Relaxed surfaces of Li3PS4 (Pmn21)

Miller indices refer to the conventional cell with roughly a = 7.7 Å, b = 6.5 Å, c = 6.1 Å. A slab's termination, or an adsorbate's site, needn't be the most stable one. Unless it was free, the lattice is the bulk crystal's, which may come from another functional.

A (100) slab (12 Li, 4 P and 16 S atoms), relaxed in r2SCAN+rVV10:
32
Lattice="6.156 0 0 0 6.545 0 0 0 29.3206" pbc="T T F"
S 2.082 2.124 7.396
Li 3.833 3.657 7.676
S 5.072 1.523 8.624
S 2.599 5.669 8.739
P 3.05 1.158 8.855
Li 0.265 6.107 9.346
S 2.406 1.921 10.682
Li 6.14 2.186 10.729
Li 2.993 4.34 10.752
S 5.477 4.499 11.015
S 5.532 0.794 12.683
S 2.055 5.247 12.743
P 0.011 5.393 12.732
Li 3.08 0.88 12.793
S 5.458 4.456 14.409
Li 6.131 2.121 14.584
Li 3.053 4.424 14.736
S 2.38 2.089 14.912
Li 0.002 5.665 16.528
P 3.089 1.152 16.589
S 5.133 1.298 16.578
S 2.454 5.751 16.638
S 2.399 2.046 18.305
Li 6.071 2.205 18.569
Li 3.062 4.359 18.591
S 5.484 4.624 18.639
Li 3.343 0.438 19.975
P 6.128 5.387 20.466
S 5.677 0.876 20.582
S 1.994 5.022 20.697
Li 0.755 2.888 21.645
S 5.16 4.421 21.925

A (110) slab (30 Li, 10 P and 40 S atoms), relaxed in r2SCAN+rVV10 with the first 32 atoms held:
80
Lattice="6.156 0 0 0 10.0929 0 0 0 37.9575" pbc="T T F"
P 0.052 0.548 14.335
S 2.102 0.514 14.296
S 5.532 8.739 14.696
Li 3.129 8.569 14.947
S 2.454 4.358 15.478
Li 0.051 4.084 15.606
S 5.52 1.798 15.803
Li 3.063 1.949 15.981
Li 6.141 7.859 16.995
S 2.442 8.011 17.172
Li 3.129 5.725 17.369
S 5.532 5.45 17.497
Li 0.051 1.24 18.028
S 2.454 1.07 18.279
P 3.13 9.261 18.64
S 5.18 9.294 18.679
P 0.052 4.792 19.318
S 2.102 4.758 19.278
S 5.532 2.89 19.678
Li 3.129 2.72 19.929
S 2.454 8.603 20.46
Li 0.051 8.328 20.588
S 5.52 6.042 20.785
Li 3.063 6.193 20.963
Li 6.141 2.011 21.977
S 2.442 2.162 22.155
Li 3.129 9.969 22.352
S 5.532 9.695 22.48
Li 0.051 5.484 23.011
S 2.454 5.314 23.261
P 3.13 3.412 23.622
S 5.18 3.446 23.661
S 2.532 9.671 7.051
S 5.613 6.852 7.488
Li 0.219 9.149 7.51
Li 3.324 7.552 7.746
S 2.502 2.681 8.229
Li 0.11 2.926 8.178
P 3.137 0.789 8.574
S 5.216 0.843 8.599
S 2.131 6.334 9.37
P 0.076 6.361 9.364
S 5.562 4.484 9.845
Li 3.144 4.259 9.934
S 2.496 0.08 10.41
Li 0.074 10.026 10.585
S 5.533 7.704 10.754
Li 3.074 7.784 11.046
Li 0.019 3.618 12.106
S 2.469 3.758 12.195
Li 3.113 1.444 12.345
S 5.53 1.217 12.518
Li 0.03 7.126 12.999
S 2.434 6.915 13.306
P 3.134 5.019 13.661
S 5.182 5.099 13.724
S 2.104 8.954 24.234
P 0.056 9.034 24.296
S 5.512 7.138 24.651
Li 3.108 6.927 24.958
S 2.452 2.743 25.44
Li 0.035 2.516 25.612
S 5.547 0.202 25.762
Li 3.097 0.342 25.852
Li 6.152 6.269 26.912
S 2.455 6.349 27.204
Li 3.152 4.027 27.372
S 5.574 3.88 27.547
Li 0.066 9.794 28.023
S 2.484 9.569 28.113
P 3.154 7.692 28.594
S 5.209 7.719 28.587
S 2.138 3.117 29.358
P 0.059 3.171 29.383
S 5.58 1.279 29.729
Li 3.188 1.034 29.779
Li 0.246 6.501 30.212
Li 3.297 4.903 30.447
S 2.535 7.201 30.47
S 5.61 4.382 30.907
